Relaxed crystal structures

CaAg2Cl4 (Cmmm), relaxed in r2SCAN+rVV10:
{"group": "Cmmm", "cell": {"a": 7.52, "b": 11, "c": 4.03}, "sites": [["Ag", "4e", 0.25, 0.25, 0], ["Ca", "2c", 0.5, 0, 0.5], ["Cl", "4g", 0.255, 0, 0], ["Cl", "4j", 0, 0.2518, 0.5]]}

Cs2HgCl4 (P21/c), relaxed in r2SCAN+rVV10:
{"group": "P2_1/n", "cell": {"a": 13.458, "b": 9.793, "c": 7.308, "beta": 88.79}, "sites": [["Cs", "4e", 0.1069, 0.1103, 0.2665], ["Cs", "4e", 0.6769, 0.9913, 0.2696], ["Hg", "4e", 0.4284, 0.2101, 0.2396], ["Cl", "4e", 0.419, 0.9597, 0.2587], ["Cl", "4e", 0.5883, 0.3351, 0.2887], ["Cl", "4e", 0.3692, 0.3166, 0.9483], ["Cl", "4e", 0.3026, 0.305, 0.4668]]}

Cs2HgCl4 (P21/c), relaxed in r2SCAN:
{"group": "P2_1/n", "cell": {"a": 13.735, "b": 9.852, "c": 7.53, "beta": 88.54}, "sites": [["Cs", "4e", 0.1026, 0.1137, 0.2656], ["Cs", "4e", 0.6801, 0.9921, 0.2735], ["Hg", "4e", 0.4255, 0.2119, 0.2435], ["Cl", "4e", 0.4243, 0.9626, 0.2691], ["Cl", "4e", 0.5837, 0.3348, 0.2923], ["Cl", "4e", 0.3695, 0.3136, 0.9558], ["Cl", "4e", 0.2994, 0.3042, 0.4628]]}

Cs2GeCl4 (Fmm2), relaxed in r2SCAN+rVV10:
{"group": "Fmm2", "cell": {"a": 7.501, "b": 17.02, "c": 7.428}, "sites": [["Cs", "8c", 0, 0.1423, 0], ["Ge", "4a", 0, 0, 0.4953], ["Cl", "8c", 0, 0.1573, 0.4977], ["Cl", "8d", 0.2311, 0, 0.2723]]}

Cs2AuCl4 (Cmmm), relaxed in r2SCAN+rVV10:
{"group": "Cmmm", "cell": {"a": 17.629, "b": 7.315, "c": 7.152}, "sites": [["Cs", "4g", 0.3619, 0, 0], ["Cs", "4h", 0.1452, 0, 0.5], ["Au", "2a", 0, 0, 0], ["Au", "2c", 0.5, 0, 0.5], ["Cl", "8n", 0, 0.2257, 0.2344], ["Cl", "4g", 0.1756, 0, 0], ["Cl", "4h", 0.3656, 0, 0.5]]}

Tl2GeCl4 (Aea2), relaxed in r2SCAN+rVV10:
{"group": "Aea2", "cell": {"a": 8.668, "b": 14.273, "c": 6.669}, "sites": [["Tl", "8b", 0.0594, 0.1339, 0], ["Ge", "4a", 0, 0, 0.4588], ["Cl", "8b", 0.0958, 0.1772, 0.4826], ["Cl", "8b", 0.1898, 0.4614, 0.192]]}

Cs2SnCl4 (Aea2), relaxed in r2SCAN+rVV10:
{"group": "Aea2", "cell": {"a": 8.741, "b": 16.488, "c": 7.195}, "sites": [["Cs", "8b", 0.0397, 0.1381, 0], ["Sn", "4a", 0, 0, 0.467], ["Cl", "8b", 0.0676, 0.1644, 0.4998], ["Cl", "8b", 0.2042, 0.4773, 0.2163]]}

Cs2SiCl4 (Cm), relaxed in r2SCAN:
{"group": "Cm", "cell": {"a": 7.288, "b": 7.918, "c": 9.382, "beta": 113.21}, "sites": [["Cs", "2a", 0.405, 0, 0.718], ["Cs", "2a", 0.6817, 0, 0.2799], ["Si", "2a", 0.041, 0, 0.0187], ["Cl", "4b", 0.2394, 0.2065, 0.0059], ["Cl", "2a", 0.1875, 0, 0.2986], ["Cl", "2a", 0.8754, 0, 0.6662]]}

Tl2ZnCl4 (P21/c), relaxed in r2SCAN+rVV10:
{"group": "P2_1/n", "cell": {"a": 12.501, "b": 8.976, "c": 6.927, "beta": 88.2}, "sites": [["Tl", "4e", 0.1039, 0.1212, 0.268], ["Tl", "4e", 0.6788, 0.9891, 0.2819], ["Zn", "4e", 0.4239, 0.2207, 0.2471], ["Cl", "4e", 0.425, 0.9711, 0.2629], ["Cl", "4e", 0.5822, 0.331, 0.3081], ["Cl", "4e", 0.3732, 0.3101, 0.9584], ["Cl", "4e", 0.3002, 0.3054, 0.4653]]}

Cs2InCl4 (Cmmm), relaxed in r2SCAN+rVV10:
{"group": "Cmmm", "cell": {"a": 17.265, "b": 7.568, "c": 7.675}, "sites": [["Cs", "4g", 0.3558, 0, 0], ["Cs", "4h", 0.1381, 0, 0.5], ["In", "2a", 0, 0, 0], ["In", "2c", 0.5, 0, 0.5], ["Cl", "8n", 0, 0.235, 0.2286], ["Cl", "4g", 0.1508, 0, 0], ["Cl", "4h", 0.3291, 0, 0.5]]}

Cs2InCl4 (C2/m), relaxed in r2SCAN+rVV10:
{"group": "C2/m", "cell": {"a": 17.055, "b": 7.396, "c": 7.983, "beta": 91.09}, "sites": [["Cs", "4i", 0.137, 0, 0.5201], ["Cs", "4i", 0.3557, 0, 0.0184], ["In", "2a", 0, 0, 0], ["In", "2d", 0, 0.5, 0.5], ["Cl", "4i", 0.1507, 0, 0.9743], ["Cl", "4i", 0.3275, 0, 0.4476], ["Cl", "8j", 0.0105, 0.2386, 0.223]]}

Cs2GeCl4 (Pnma), relaxed in r2SCAN+rVV10:
{"group": "Pnma", "cell": {"a": 8.686, "b": 8.131, "c": 13.13}, "sites": [["Cs", "4c", 0.185, 0.25, 0.0835], ["Cs", "4c", 0.9522, 0.25, 0.6995], ["Ge", "4c", 0.1795, 0.25, 0.4029], ["Cl", "4b", 0, 0, 0.5], ["Cl", "4c", 0.3261, 0.25, 0.5514], ["Cl", "8d", 0.3451, 0.0356, 0.3242]]}

Cs2GeCl4 (Cmcm), relaxed in r2SCAN+rVV10:
{"group": "Cmcm", "cell": {"a": 7.511, "b": 7.427, "c": 17.017}, "sites": [["Cs", "8f", 0, 0.7513, 0.3922], ["Ge", "4c", 0, 0.247, 0.25], ["Cl", "8f", 0, 0.2493, 0.4073], ["Cl", "8g", 0.2305, 0.0241, 0.25]]}
